Relaxed crystal structures

LiCaCrF6 (P-31c), relaxed in r2SCAN:
{"group": "P-31c", "cell": {"a": 5.079, "c": 9.794}, "sites": [["Li", "2c", "1/3", "2/3", 0.25], ["Ca", "2b", 0, 0, 0], ["Cr", "2d", "2/3", "1/3", 0.25], ["F", "12i", 0.015, 0.3636, 0.6404]]}

LiCaCoF6 (P-31c), relaxed in r2SCAN:
{"group": "P-31c", "cell": {"a": 4.997, "c": 9.725}, "sites": [["Li", "2c", "1/3", "2/3", 0.25], ["Ca", "2b", 0, 0, 0], ["Co", "2d", "2/3", "1/3", 0.25], ["F", "12i", 0.0239, 0.3715, 0.6422]]}

LiCaNiF6 (C2/c), relaxed in r2SCAN:
{"group": "C2/c", "cell": {"a": 4.922, "b": 8.893, "c": 9.761, "beta": 91.38}, "sites": [["Li", "4e", 0, 0.3462, 0.25], ["Ca", "4a", 0, 0, 0], ["Ni", "4e", 0, 0.6707, 0.25], ["F", "8f", 0.1436, 0.488, 0.6406], ["F", "8f", 0.1686, 0.1809, 0.6395], ["F", "8f", 0.2004, 0.1771, 0.1438]]}

LiCaCoF6 (P-31c), relaxed in r2SCAN:
{"group": "P-31c", "cell": {"a": 5.359, "c": 8.445}, "sites": [["Ca", "2c", "1/3", "2/3", 0.25], ["Li", "2b", 0, 0, 0], ["Co", "2d", "2/3", "1/3", 0.25], ["F", "12i", 0.0571, 0.3739, 0.6267]]}

LiCaCoF6 (P-31c), relaxed in r2SCAN:
{"group": "P-31c", "cell": {"a": 5.192, "c": 8.96}, "sites": [["Li", "2c", "1/3", "2/3", 0.25], ["Co", "2b", 0, 0, 0], ["Ca", "2d", "2/3", "1/3", 0.25], ["F", "12i", -0.0344, 0.2875, 0.6217]]}

LiCaCoF6 (P-31c), no spin, relaxed in r2SCAN:
{"group": "P-31c", "cell": {"a": 5.125, "c": 8.741}, "sites": [["Li", "2c", "1/3", "2/3", 0.25], ["Co", "2b", 0, 0, 0], ["Ca", "2d", "2/3", "1/3", 0.25], ["F", "12i", -0.0366, 0.2798, 0.618]]}

CaNiF6 (P-31c), relaxed in r2SCAN:
{"group": "P-31c", "cell": {"a": 5.054, "c": 9.482}, "sites": [["Ca", "2b", 0, 0, 0], ["Ni", "2d", "2/3", "1/3", 0.25], ["F", "12i", 0.0463, 0.3836, 0.6411]]}

LiCaVF6 (P-31c), relaxed in r2SCAN:
{"group": "P-31c", "cell": {"a": 5.123, "c": 9.796}, "sites": [["Li", "2c", "1/3", "2/3", 0.25], ["Ca", "2b", 0, 0, 0], ["V", "2d", "2/3", "1/3", 0.25], ["F", "12i", 0.0119, 0.3599, 0.6397]]}
